Relaxed structures: Bi3InS6

Biaxial strain was applied to Bi3InS6 in the (0001) plane. Positive strain is tensile. The atoms and the rest of the lattice relaxed, so that the only stress is the imposed one.

Bi3InS6 (R3m), relaxed in rVV10 (our DFT code):
{"group": "R3m", "cell": {"a": 4.034, "c": 55.1}, "sites": [["Bi", "3a", 0, 0, 0.4927], ["Bi", "3a", 0, 0, 0.8954], ["Bi", "3a", 0, 0, 0.9967], ["In", "3a", 0, 0, 0.3962], ["S", "3a", 0, 0, 0.0841], ["S", "3a", 0, 0, 0.1942], ["S", "3a", 0, 0, 0.3033], ["S", "3a", 0, 0, 0.589], ["S", "3a", 0, 0, 0.6981], ["S", "3a", 0, 0, 0.7993]]}

Bi3InS6 (R3m), relaxed in HSE06+D3(BJ) (our DFT code):
{"group": "R3m", "cell": {"a": 3.917, "c": 53.884}, "sites": [["Bi", "3a", 0, 0, 0.493], ["Bi", "3a", 0, 0, 0.8954], ["Bi", "3a", 0, 0, 0.9968], ["In", "3a", 0, 0, 0.3958], ["S", "3a", 0, 0, 0.0835], ["S", "3a", 0, 0, 0.1944], ["S", "3a", 0, 0, 0.3034], ["S", "3a", 0, 0, 0.589], ["S", "3a", 0, 0, 0.6981], ["S", "3a", 0, 0, 0.7996]]}

Bi3InS6 (R3m), relaxed in LDA (SIESTA):
{"group": "R3m", "cell": {"a": 3.95, "c": 52.312}, "sites": [["Bi", "3a", 0, 0, 0.0039], ["Bi", "3a", 0, 0, 0.1038], ["Bi", "3a", 0, 0, 0.5079], ["In", "3a", 0, 0, 0.6033], ["S", "3a", 0, 0, 0.2032], ["S", "3a", 0, 0, 0.3016], ["S", "3a", 0, 0, 0.4083], ["S", "3a", 0, 0, 0.6991], ["S", "3a", 0, 0, 0.8056], ["S", "3a", 0, 0, 0.9144]]}

Bi3InS6 (R3m), +1.5% biaxial strain in the (0001) plane, relaxed in r2SCAN+D3(BJ) (our DFT code):
{"group": "R3m", "cell": {"a": 4.017, "c": 54.751}, "sites": [["Bi", "3a", 0, 0, 0.0026], ["Bi", "3a", 0, 0, 0.1053], ["Bi", "3a", 0, 0, 0.5066], ["In", "3a", 0, 0, 0.6045], ["S", "3a", 0, 0, 0.1993], ["S", "3a", 0, 0, 0.3018], ["S", "3a", 0, 0, 0.4125], ["S", "3a", 0, 0, 0.6951], ["S", "3a", 0, 0, 0.8058], ["S", "3a", 0, 0, 0.9175]]}

Bi3InS6 (R3m), +1.5% biaxial strain in the (0001) plane, relaxed in rVV10 (our DFT code):
{"group": "R3m", "cell": {"a": 4.094, "c": 54.192}, "sites": [["Bi", "3a", 0, 0, 0.4926], ["Bi", "3a", 0, 0, 0.8956], ["Bi", "3a", 0, 0, 0.9965], ["In", "3a", 0, 0, 0.3964], ["S", "3a", 0, 0, 0.0841], ["S", "3a", 0, 0, 0.1942], ["S", "3a", 0, 0, 0.3033], ["S", "3a", 0, 0, 0.589], ["S", "3a", 0, 0, 0.698], ["S", "3a", 0, 0, 0.7992]]}

Bi3InS6 (R3m), +1.5% biaxial strain in the (0001) plane, relaxed in HSE06+D3(BJ) (our DFT code):
{"group": "R3m", "cell": {"a": 3.976, "c": 53.054}, "sites": [["Bi", "3a", 0, 0, 0.0033], ["Bi", "3a", 0, 0, 0.1045], ["Bi", "3a", 0, 0, 0.5071], ["In", "3a", 0, 0, 0.604], ["S", "3a", 0, 0, 0.2004], ["S", "3a", 0, 0, 0.302], ["S", "3a", 0, 0, 0.4111], ["S", "3a", 0, 0, 0.6964], ["S", "3a", 0, 0, 0.8056], ["S", "3a", 0, 0, 0.9166]]}

Bi3InS6 (R3m), +1.5% biaxial strain in the (0001) plane, relaxed in LDA (SIESTA):
{"group": "R3m", "cell": {"a": 4.008, "c": 51.363}, "sites": [["Bi", "3a", 0, 0, 0.004], ["Bi", "3a", 0, 0, 0.1037], ["Bi", "3a", 0, 0, 0.5081], ["In", "3a", 0, 0, 0.603], ["S", "3a", 0, 0, 0.2033], ["S", "3a", 0, 0, 0.3016], ["S", "3a", 0, 0, 0.4083], ["S", "3a", 0, 0, 0.699], ["S", "3a", 0, 0, 0.8057], ["S", "3a", 0, 0, 0.9143]]}

Bi3InS6 (R3m), +3% biaxial strain in the (0001) plane, relaxed in r2SCAN+D3(BJ) (our DFT code):
{"group": "R3m", "cell": {"a": 4.076, "c": 53.861}, "sites": [["Bi", "3a", 0, 0, 0.4932], ["Bi", "3a", 0, 0, 0.8949], ["Bi", "3a", 0, 0, 0.9973], ["In", "3a", 0, 0, 0.3957], ["S", "3a", 0, 0, 0.0824], ["S", "3a", 0, 0, 0.1941], ["S", "3a", 0, 0, 0.3051], ["S", "3a", 0, 0, 0.5874], ["S", "3a", 0, 0, 0.6981], ["S", "3a", 0, 0, 0.8007]]}

Bi3InS6 (R3m), +3% biaxial strain in the (0001) plane, relaxed in rVV10 (our DFT code):
{"group": "R3m", "cell": {"a": 4.155, "c": 53.266}, "sites": [["Bi", "3a", 0, 0, 0.0036], ["Bi", "3a", 0, 0, 0.1043], ["Bi", "3a", 0, 0, 0.5076], ["In", "3a", 0, 0, 0.6034], ["S", "3a", 0, 0, 0.2008], ["S", "3a", 0, 0, 0.302], ["S", "3a", 0, 0, 0.411], ["S", "3a", 0, 0, 0.6966], ["S", "3a", 0, 0, 0.8059], ["S", "3a", 0, 0, 0.9159]]}

Bi3InS6 (R3m), +3% biaxial strain in the (0001) plane, relaxed in HSE06+D3(BJ) (our DFT code):
{"group": "R3m", "cell": {"a": 4.035, "c": 52.195}, "sites": [["Bi", "3a", 0, 0, 0.0033], ["Bi", "3a", 0, 0, 0.1044], ["Bi", "3a", 0, 0, 0.5072], ["In", "3a", 0, 0, 0.6038], ["S", "3a", 0, 0, 0.2003], ["S", "3a", 0, 0, 0.3021], ["S", "3a", 0, 0, 0.4112], ["S", "3a", 0, 0, 0.6962], ["S", "3a", 0, 0, 0.8057], ["S", "3a", 0, 0, 0.9168]]}

Bi3InS6 (R3m), +3% biaxial strain in the (0001) plane, relaxed in LDA (SIESTA):
{"group": "R3m", "cell": {"a": 4.068, "c": 50.374}, "sites": [["Bi", "3a", 0, 0, 0.4916], ["Bi", "3a", 0, 0, 0.8964], ["Bi", "3a", 0, 0, 0.996], ["In", "3a", 0, 0, 0.3973], ["S", "3a", 0, 0, 0.0858], ["S", "3a", 0, 0, 0.1942], ["S", "3a", 0, 0, 0.3011], ["S", "3a", 0, 0, 0.5917], ["S", "3a", 0, 0, 0.6984], ["S", "3a", 0, 0, 0.7965]]}

Bi3InS6 (R3m), +4.5% biaxial strain in the (0001) plane, relaxed in r2SCAN+D3(BJ) (our DFT code):
{"group": "R3m", "cell": {"a": 4.135, "c": 52.933}, "sites": [["Bi", "3a", 0, 0, 0.0028], ["Bi", "3a", 0, 0, 0.105], ["Bi", "3a", 0, 0, 0.507], ["In", "3a", 0, 0, 0.6041], ["S", "3a", 0, 0, 0.1992], ["S", "3a", 0, 0, 0.302], ["S", "3a", 0, 0, 0.4126], ["S", "3a", 0, 0, 0.6948], ["S", "3a", 0, 0, 0.8059], ["S", "3a", 0, 0, 0.9177]]}

Bi3InS6 (R3m), +4.5% biaxial strain in the (0001) plane, relaxed in rVV10 (our DFT code):
{"group": "R3m", "cell": {"a": 4.215, "c": 52.302}, "sites": [["Bi", "3a", 0, 0, 0.4922], ["Bi", "3a", 0, 0, 0.8959], ["Bi", "3a", 0, 0, 0.9962], ["In", "3a", 0, 0, 0.3969], ["S", "3a", 0, 0, 0.0841], ["S", "3a", 0, 0, 0.1941], ["S", "3a", 0, 0, 0.3034], ["S", "3a", 0, 0, 0.5891], ["S", "3a", 0, 0, 0.6979], ["S", "3a", 0, 0, 0.7992]]}

Bi3InS6 (R3m), +4.5% biaxial strain in the (0001) plane, relaxed in HSE06+D3(BJ) (our DFT code):
{"group": "R3m", "cell": {"a": 4.093, "c": 51.303}, "sites": [["Bi", "3a", 0, 0, 0.4926], ["Bi", "3a", 0, 0, 0.8957], ["Bi", "3a", 0, 0, 0.9966], ["In", "3a", 0, 0, 0.3964], ["S", "3a", 0, 0, 0.0831], ["S", "3a", 0, 0, 0.1943], ["S", "3a", 0, 0, 0.3039], ["S", "3a", 0, 0, 0.5887], ["S", "3a", 0, 0, 0.6979], ["S", "3a", 0, 0, 0.7997]]}

Bi3InS6 (R3m), +4.5% biaxial strain in the (0001) plane, relaxed in LDA (SIESTA):
{"group": "R3m", "cell": {"a": 4.127, "c": 49.355}, "sites": [["Bi", "3a", 0, 0, 0.4913], ["Bi", "3a", 0, 0, 0.8965], ["Bi", "3a", 0, 0, 0.996], ["In", "3a", 0, 0, 0.3976], ["S", "3a", 0, 0, 0.0858], ["S", "3a", 0, 0, 0.1941], ["S", "3a", 0, 0, 0.3012], ["S", "3a", 0, 0, 0.5917], ["S", "3a", 0, 0, 0.6984], ["S", "3a", 0, 0, 0.7963]]}

Bi3InS6 (R3m), +4.5% biaxial strain in the (0001) plane, other dimensions held, relaxed in r2SCAN+D3(BJ) (our DFT code):
{"group": "R3m", "cell": {"a": 4.135, "c": 55.609}, "sites": [["Bi", "3a", 0, 0, 0.0017], ["Bi", "3a", 0, 0, 0.1062], ["Bi", "3a", 0, 0, 0.5056], ["In", "3a", 0, 0, 0.6054], ["S", "3a", 0, 0, 0.1968], ["S", "3a", 0, 0, 0.3022], ["S", "3a", 0, 0, 0.4149], ["S", "3a", 0, 0, 0.6927], ["S", "3a", 0, 0, 0.8058], ["S", "3a", 0, 0, 0.9197]]}

Bi3InS6 (R3m), +4.5% biaxial strain in the (0001) plane, other dimensions held, relaxed in rVV10 (our DFT code):
{"group": "R3m", "cell": {"a": 4.215, "c": 55.1}, "sites": [["Bi", "3a", 0, 0, 0.4933], ["Bi", "3a", 0, 0, 0.8946], ["Bi", "3a", 0, 0, 0.9975], ["In", "3a", 0, 0, 0.3958], ["S", "3a", 0, 0, 0.0823], ["S", "3a", 0, 0, 0.194], ["S", "3a", 0, 0, 0.3057], ["S", "3a", 0, 0, 0.5866], ["S", "3a", 0, 0, 0.6979], ["S", "3a", 0, 0, 0.8014]]}

Bi3InS6 (R3m), +4.5% biaxial strain in the (0001) plane, other dimensions held, relaxed in HSE06+D3(BJ) (our DFT code):
{"group": "R3m", "cell": {"a": 4.093, "c": 53.893}, "sites": [["Bi", "3a", 0, 0, 0.4939], ["Bi", "3a", 0, 0, 0.8946], ["Bi", "3a", 0, 0, 0.9975], ["In", "3a", 0, 0, 0.3952], ["S", "3a", 0, 0, 0.0812], ["S", "3a", 0, 0, 0.1943], ["S", "3a", 0, 0, 0.3058], ["S", "3a", 0, 0, 0.5866], ["S", "3a", 0, 0, 0.6977], ["S", "3a", 0, 0, 0.802]]}

Bi3InS6 (R3m), +4.5% biaxial strain in the (0001) plane, other dimensions held, relaxed in LDA (SIESTA):
{"group": "R3m", "cell": {"a": 4.127, "c": 52.315}, "sites": [["Bi", "3a", 0, 0, 0.4933], ["Bi", "3a", 0, 0, 0.8958], ["Bi", "3a", 0, 0, 0.9965], ["In", "3a", 0, 0, 0.3958], ["S", "3a", 0, 0, 0.0832], ["S", "3a", 0, 0, 0.1946], ["S", "3a", 0, 0, 0.3029], ["S", "3a", 0, 0, 0.5897], ["S", "3a", 0, 0, 0.6976], ["S", "3a", 0, 0, 0.7995]]}
